Relaxed structures: P4/nmm ThOS(001) on F-43m InP(100)

2 cells of ThOS(001) on 2 of InP(100), with [1-10] along [001]; the film is strained by +4.9% and +4.9% in the plane and −4.9% along its normal. The learned potential PET-MAD placed the film on the substrate, for up to three pairs of terminations. DFT then relaxed up to 6 Å on each side of the interface, with the rest of the substrate held and the rest of the film rigid, and the same atoms of each slab alone.

The interface (16 In, 16 O, 16 P, 16 S and 16 Th atoms), relaxed in r2SCAN+rVV10:
80
Lattice="4.162 4.162 0 -4.162 4.162 0 0 0 60.48" pbc="T T F"
In -0.001 0.005 6.806
P 0.001 2.387 7.014
P 0.001 5.946 7.011
In -2.08 6.242 8.566
In 2.078 6.242 8.567
P -2.088 4.161 10.055
P 2.088 4.16 10.055
In 0 0 11.518
In 0 4.162 11.518
P 0 2.081 12.99
P 0 6.243 12.99
In -2.081 2.081 14.461
In 2.081 2.081 14.461
P -2.081 4.162 15.933
P 2.081 4.162 15.933
In 0 0 17.404
In 0 4.162 17.404
P 0 2.081 18.876
P 0 6.243 18.876
In -2.081 2.081 20.347
In 2.081 2.081 20.347
P -2.081 4.162 21.819
P 2.081 4.162 21.819
In 0 0 23.29
In 0 4.162 23.29
P 0.001 2.098 24.762
P 0.001 6.226 24.762
In -2.081 2.082 26.254
In 2.082 2.082 26.254
P -2.411 4.163 27.753
P 2.413 4.163 27.753
In 0.001 4.162 28.054
S 0.001 2.212 29.926
S 0.001 6.114 29.925
Th -2.08 4.163 30.952
Th 2.083 4.163 30.952
O 0.002 0.001 32.136
O -2.079 2.083 32.203
O 2.083 2.083 32.203
O 0.002 4.163 32.259
Th 0.002 2.095 33.45
Th 0.002 6.232 33.45
S -2.079 4.164 34.478
S 2.083 4.164 34.478
S 0.002 2.084 36.309
S 0.002 6.246 36.309
Th -2.08 4.162 37.346
Th 2.083 4.162 37.346
O -2.08 2.081 38.603
O 2.082 2.081 38.603
O -4.161 4.162 38.606
O 0.001 4.162 38.606
Th 0.001 2.081 39.86
Th 0.002 6.243 39.86
S -2.079 4.164 40.899
S 2.083 4.164 40.899
S 0.002 2.084 42.73
S 0.002 6.246 42.73
Th -2.08 4.162 43.767
Th 2.083 4.162 43.767
O -2.08 2.081 45.024
O 2.082 2.081 45.024
O -4.161 4.162 45.027
O 0.001 4.162 45.027
Th 0.001 2.081 46.281
Th 0.002 6.243 46.281
S -2.079 4.164 47.32
S 2.083 4.164 47.32
S 0.002 2.084 49.151
S 0.002 6.246 49.151
Th -2.083 4.162 50.186
Th 2.079 4.162 50.186
O -2.08 2.083 51.414
O 2.082 2.083 51.414
O -0.001 4.162 51.416
O 4.161 4.162 51.416
Th -0.004 2.079 52.623
Th -0.004 6.241 52.623
S -2.094 4.172 53.686
S 2.068 4.172 53.686

The strained slab of P4/nmm ThOS(001) alone (16 O, 16 S and 16 Th atoms), relaxed in r2SCAN+rVV10:
48
Lattice="4.162 4.162 0 -4.162 4.162 0 0 0 38.4" pbc="T T F"
S -0.002 2.09 7.277
S 0 6.254 7.277
Th -2.076 4.166 8.362
Th 2.087 4.167 8.362
O 0.003 0.007 9.602
O -2.079 2.088 9.602
O 2.083 2.088 9.602
O 0.003 4.169 9.602
Th 0.004 2.088 10.837
Th 0.004 6.249 10.837
S -2.077 4.169 11.866
S 2.085 4.169 11.866
S 0.004 2.089 13.697
S 0.004 6.251 13.697
Th -2.078 4.167 14.734
Th 2.084 4.167 14.734
O 0.003 0.005 15.994
O -2.078 2.087 15.991
O 2.084 2.087 15.991
O 0.003 4.167 15.994
Th 0.003 2.086 17.247
Th 0.004 6.248 17.247
S -2.077 4.169 18.287
S 2.085 4.169 18.287
S 0.004 2.089 20.118
S 0.004 6.251 20.118
Th -2.078 4.167 21.155
Th 2.084 4.167 21.155
O 0.003 0.005 22.415
O -2.078 2.087 22.412
O 2.084 2.087 22.412
O 0.003 4.167 22.415
Th 0.003 2.086 23.668
Th 0.004 6.248 23.668
S -2.077 4.169 24.708
S 2.085 4.169 24.708
S 0.004 2.089 26.539
S 0.004 6.251 26.539
Th -2.081 4.167 27.574
Th 2.081 4.167 27.574
O 0.001 0.005 28.803
O -2.078 2.089 28.802
O 2.084 2.089 28.802
O 0.001 4.167 28.803
Th -0.002 2.084 30.011
Th -0.002 6.246 30.011
S -2.092 4.178 31.073
S 2.07 4.178 31.073

The interface (16 In, 16 O, 16 P, 16 S and 16 Th atoms), relaxed in r2SCAN+rVV10:
80
Lattice="4.162 4.162 0 -4.162 4.162 0 0 0 64" pbc="T T F"
P 0.004 6.188 7.591
In -1.606 6.25 9.414
In 1.603 6.253 9.424
P -2.086 4.17 10.825
P 2.081 4.167 10.822
In -0.003 0.025 12.32
In -0.002 4.137 12.316
P 0 2.081 13.785
P 0 6.243 13.785
In -2.081 2.081 15.256
In 2.081 2.081 15.256
P -2.081 4.162 16.728
P 2.081 4.162 16.728
In 0 0 18.199
In 0 4.162 18.199
P 0 2.081 19.671
P 0 6.243 19.671
In -2.081 2.081 21.142
In 2.081 2.081 21.142
P -2.081 4.162 22.614
P 2.081 4.162 22.614
In 0 0 24.085
In 0 4.162 24.085
P 0 2.081 25.557
P 0 6.243 25.557
In -2.067 2.082 27.027
In 2.067 2.082 27.027
P -2.081 4.163 28.505
P 2.081 4.163 28.505
In 0 0.137 29.96
In 0 4.027 29.961
P 0.001 2.082 31.395
S 0.002 7.818 32.55
S 0.002 4.669 32.552
Th -2.04 2.083 33.663
Th 2.043 2.083 33.662
O 0.002 2.083 34.844
O -2.079 4.165 34.902
O 2.083 4.164 34.902
O 0.003 6.246 35.077
Th 0.002 4.203 36.201
Th 0.002 8.289 36.202
S -2.079 2.084 37.227
S 2.083 2.084 37.227
S 0.003 0.004 39.059
S 0.003 4.166 39.059
Th -2.079 2.082 40.096
Th -2.079 6.244 40.096
O 0.002 2.081 41.355
O -2.079 4.163 41.352
O 2.083 4.163 41.352
O 0.002 6.243 41.355
Th -4.16 4.162 42.609
Th 0.002 4.162 42.609
S -2.079 2.084 43.648
S 2.083 2.084 43.648
S 0.003 0.004 45.48
S 0.003 4.166 45.48
Th -2.079 2.082 46.517
Th -2.079 6.244 46.517
O 0.002 2.081 47.776
O -2.079 4.163 47.773
O 2.083 4.163 47.773
O 0.002 6.243 47.776
Th -4.16 4.162 49.03
Th 0.002 4.162 49.03
S -2.079 2.084 50.069
S 2.083 2.084 50.069
S 0.003 0.004 51.901
S 0.003 4.166 51.901
Th -2.083 2.082 52.936
Th 2.079 2.082 52.936
O -0.001 2.082 54.165
O -2.079 4.165 54.164
O 2.083 4.165 54.164
O -0.001 6.244 54.165
Th -0.003 4.161 55.372
Th 4.159 4.161 55.372
S 2.069 2.092 56.435
S 2.069 6.254 56.435
